Relaxed crystal structures

NbVNi (Cmcm), relaxed in PBE:
{"group": "Cmcm", "cell": {"a": 4.962, "b": 8.544, "c": 7.986}, "sites": [["Nb", "8f", 0, 0.3299, 0.0641], ["V", "4a", 0, 0, 0], ["V", "4c", 0, 0.8251, 0.25], ["Ni", "8g", 0.2553, 0.0825, 0.25]]}
